Relaxed structures: F-43m TbNiSb(110) on Fd-3m Si(110)

3 cells of TbNiSb(110) on 4 of Si(110), with [1-1-2] along [1-10]; the film is strained by −0.7% and −0.7% in the plane and +0.6% along its normal. The learned potential PET-MAD placed the film on the substrate, for up to three pairs of terminations. DFT then relaxed up to 6 Å on each side of the interface, with the rest of the substrate held and the rest of the film rigid, and the same atoms of each slab alone.

The interface (8 H, 30 Ni, 30 Sb, 96 Si and 30 Tb atoms), relaxed in r2SCAN+rVV10:
194
Lattice="7.6806 0 0 0 10.862 0 0 0 60.48" pbc="T T F"
H 0.008 2.223 7.835
H 3.848 2.223 7.835
H 1.932 4.58 7.835
H 5.772 4.58 7.835
H 0.008 7.654 7.835
H 3.848 7.654 7.835
H 1.932 10.011 7.835
H 5.772 10.011 7.835
Si 1.927 0.02 9.051
Si 5.768 0.02 9.051
Si 0.008 1.355 9.052
Si 3.849 1.355 9.052
Si 1.927 5.451 9.051
Si 5.768 5.451 9.051
Si 0.008 6.786 9.052
Si 3.849 6.786 9.052
Si 1.927 4.077 10.95
Si 5.767 4.077 10.95
Si 1.927 9.508 10.95
Si 5.767 9.508 10.95
Si 0.006 2.723 10.951
Si 3.846 2.723 10.951
Si 0.006 8.154 10.951
Si 3.846 8.154 10.951
Si 1.922 0.004 12.865
Si 5.763 0.004 12.865
Si 0.004 1.359 12.864
Si 3.844 1.359 12.864
Si 1.922 5.435 12.865
Si 5.763 5.435 12.865
Si 0.004 6.79 12.864
Si 3.844 6.79 12.864
Si 0 2.716 14.778
Si 3.84 2.716 14.778
Si 1.92 4.073 14.778
Si 5.76 4.073 14.778
Si 0 8.146 14.778
Si 3.84 8.146 14.778
Si 1.92 9.504 14.778
Si 5.76 9.504 14.778
Si 1.92 0 16.698
Si 5.76 0 16.698
Si 0 1.358 16.698
Si 3.84 1.358 16.698
Si 1.92 5.431 16.698
Si 5.76 5.431 16.698
Si 0 6.789 16.698
Si 3.84 6.789 16.698
Si 0 2.716 18.619
Si 3.84 2.716 18.619
Si 1.92 4.073 18.619
Si 5.76 4.073 18.619
Si 0 8.146 18.619
Si 3.84 8.146 18.619
Si 1.92 9.504 18.619
Si 5.76 9.504 18.619
Si 1.92 0 20.539
Si 5.76 0 20.539
Si 0 1.358 20.539
Si 3.84 1.358 20.539
Si 1.92 5.431 20.539
Si 5.76 5.431 20.539
Si 0 6.789 20.539
Si 3.84 6.789 20.539
Si 0 2.716 22.459
Si 3.84 2.716 22.459
Si 1.92 4.073 22.459
Si 5.76 4.073 22.459
Si 0 8.146 22.459
Si 3.84 8.146 22.459
Si 1.92 9.504 22.459
Si 5.76 9.504 22.459
Si 1.92 0 24.379
Si 5.76 0 24.379
Si 0 1.358 24.379
Si 3.84 1.358 24.379
Si 1.92 5.431 24.379
Si 5.76 5.431 24.379
Si 0 6.789 24.379
Si 3.84 6.789 24.379
Si 1.865 3.938 26.214
Si 3.854 8.236 26.226
Si 3.842 2.662 26.349
Si 5.747 4.033 26.282
Si 7.678 8.234 26.258
Si 1.931 9.585 26.349
Si 7.611 2.618 26.353
Si 5.763 9.591 26.367
Si 1.865 5.442 27.946
Si 3.799 6.707 27.945
Si 5.774 5.473 28.125
Si 7.65 6.846 28.106
Si 1.916 0.117 28.311
Si 3.884 1.437 28.407
Si 7.643 1.384 28.407
Si 5.712 10.756 28.471
Si 3.358 7.745 29.93
Si 1.7 9.357 30.009
Si 6.007 4.245 30.114
Si 1.983 4.566 30.064
Si 3.987 3.023 30.237
Si 7.562 7.862 30.215
Si 0.198 2.815 30.326
Si 5.427 9.177 30.365
Ni 1.721 6.522 31.376
Tb 7.439 10.726 32.143
Sb 7.28 5.24 32.395
Tb 4.789 7.105 32.36
Sb 4.862 1.667 32.51
Ni 7.376 2.51 32.529
Ni 4.891 9.891 32.489
Tb 2.234 3.566 32.582
Sb 2.407 9.072 32.551
Tb 1.057 7.09 34.52
Ni 6.161 6.253 34.614
Sb 6.154 8.967 34.593
Ni 0.988 9.841 34.596
Sb 0.955 1.647 34.659
Ni 3.578 2.584 34.712
Tb 6.127 3.503 34.738
Sb 3.613 5.314 34.749
Tb 3.578 10.791 34.758
Sb 4.848 1.707 36.947
Ni 7.404 2.601 36.929
Tb 2.276 3.503 36.912
Sb 7.428 5.351 36.884
Ni 2.27 6.253 36.9
Tb 4.872 7.152 36.897
Sb 2.265 8.92 36.88
Ni 4.848 9.847 36.926
Tb 7.405 10.736 36.899
Sb 1.004 1.706 39.143
Ni 3.561 2.613 39.144
Tb 6.127 3.514 39.144
Sb 3.564 5.327 39.143
Ni 6.121 6.234 39.144
Tb 1.007 7.134 39.144
Sb 6.124 8.948 39.143
Ni 1 9.855 39.144
Tb 3.567 10.755 39.144
Sb 4.844 1.706 41.389
Ni 7.401 2.613 41.39
Tb 2.287 3.514 41.39
Sb 7.405 5.327 41.389
Ni 2.281 6.234 41.39
Tb 4.847 7.134 41.39
Sb 2.284 8.948 41.389
Ni 4.841 9.855 41.39
Tb 7.407 10.755 41.39
Sb 1.004 1.706 43.635
Ni 3.561 2.613 43.636
Tb 6.127 3.514 43.636
Sb 3.564 5.327 43.635
Ni 6.121 6.234 43.636
Tb 1.007 7.134 43.636
Sb 6.124 8.948 43.635
Ni 1 9.855 43.636
Tb 3.567 10.755 43.636
Sb 4.844 1.706 45.881
Ni 7.401 2.613 45.882
Tb 2.287 3.514 45.882
Sb 7.405 5.327 45.881
Ni 2.281 6.234 45.882
Tb 4.847 7.134 45.882
Sb 2.284 8.948 45.881
Ni 4.841 9.855 45.882
Tb 7.407 10.755 45.882
Sb 1.004 1.706 48.127
Ni 3.561 2.613 48.129
Tb 6.127 3.514 48.128
Sb 3.564 5.327 48.127
Ni 6.121 6.234 48.129
Tb 1.007 7.134 48.128
Sb 6.124 8.948 48.127
Ni 1 9.855 48.129
Tb 3.567 10.755 48.128
Sb 4.853 1.699 50.382
Ni 7.383 2.625 50.368
Tb 2.282 3.517 50.362
Sb 7.413 5.319 50.382
Ni 2.263 6.245 50.368
Tb 4.842 7.137 50.362
Sb 2.293 8.94 50.382
Ni 4.823 9.866 50.368
Tb 7.402 10.758 50.362
Ni 3.511 2.644 52.43
Ni 6.071 6.264 52.43
Ni 0.951 9.885 52.43
Tb 6.162 3.488 52.628
Tb 1.042 7.109 52.628
Tb 3.602 10.729 52.628
Sb 1.049 1.67 52.679
Sb 3.609 5.291 52.679
Sb 6.169 8.912 52.679

The strained slab of F-43m TbNiSb(110) alone (30 Ni, 30 Sb and 30 Tb atoms), relaxed in r2SCAN+rVV10:
90
Lattice="7.6806 0 0 0 10.862 0 0 0 33.6" pbc="T T F"
Sb 4.829 1.71 6.632
Sb 7.389 5.331 6.632
Sb 2.269 8.951 6.632
Tb 2.259 3.525 6.714
Tb 4.819 7.146 6.714
Tb 7.379 10.766 6.714
Ni 7.336 2.652 6.924
Ni 2.215 6.272 6.924
Ni 4.776 9.893 6.924
Sb 0.974 1.719 8.93
Ni 3.465 2.678 8.937
Tb 6.084 3.538 8.943
Sb 3.534 5.34 8.93
Ni 6.025 6.298 8.937
Tb 0.964 7.159 8.943
Sb 6.095 8.96 8.93
Ni 0.905 9.919 8.937
Tb 3.524 10.78 8.943
Sb 4.793 1.736 11.188
Ni 7.364 2.635 11.196
Tb 2.237 3.545 11.181
Sb 7.353 5.356 11.188
Ni 2.244 6.256 11.196
Tb 4.797 7.165 11.181
Sb 2.233 8.977 11.188
Ni 4.804 9.877 11.196
Tb 7.357 10.786 11.181
Sb 0.961 1.732 13.421
Ni 3.518 2.639 13.423
Tb 6.084 3.539 13.423
Sb 3.521 5.353 13.421
Ni 6.078 6.259 13.423
Tb 0.964 7.16 13.423
Sb 6.082 8.973 13.421
Ni 0.958 9.88 13.423
Tb 3.524 10.78 13.423
Sb 4.802 1.732 15.667
Ni 7.358 2.639 15.669
Tb 2.244 3.539 15.669
Sb 7.362 5.353 15.667
Ni 2.238 6.259 15.669
Tb 4.804 7.16 15.669
Sb 2.241 8.973 15.667
Ni 4.798 9.88 15.669
Tb 7.364 10.78 15.669
Sb 0.961 1.732 17.913
Ni 3.518 2.639 17.915
Tb 6.084 3.539 17.915
Sb 3.521 5.353 17.913
Ni 6.078 6.259 17.915
Tb 0.964 7.16 17.915
Sb 6.082 8.973 17.913
Ni 0.958 9.88 17.915
Tb 3.524 10.78 17.915
Sb 4.802 1.732 20.159
Ni 7.358 2.639 20.161
Tb 2.244 3.539 20.161
Sb 7.362 5.353 20.159
Ni 2.238 6.259 20.161
Tb 4.804 7.16 20.161
Sb 2.241 8.973 20.159
Ni 4.798 9.88 20.161
Tb 7.364 10.78 20.161
Sb 0.961 1.732 22.405
Ni 3.518 2.639 22.407
Tb 6.084 3.539 22.407
Sb 3.521 5.353 22.405
Ni 6.078 6.259 22.407
Tb 0.964 7.16 22.407
Sb 6.082 8.973 22.405
Ni 0.958 9.88 22.407
Tb 3.524 10.78 22.407
Ni 7.34 2.65 24.647
Tb 2.239 3.542 24.641
Ni 2.22 6.271 24.647
Tb 4.799 7.163 24.641
Ni 4.78 9.892 24.647
Tb 7.359 10.784 24.641
Sb 4.81 1.724 24.66
Sb 7.37 5.345 24.66
Sb 2.25 8.966 24.66
Ni 3.468 2.669 26.708
Ni 6.028 6.29 26.708
Ni 0.908 9.911 26.708
Tb 6.119 3.513 26.906
Tb 0.999 7.134 26.906
Tb 3.559 10.755 26.906
Sb 1.006 1.696 26.957
Sb 3.566 5.316 26.957
Sb 6.126 8.937 26.957
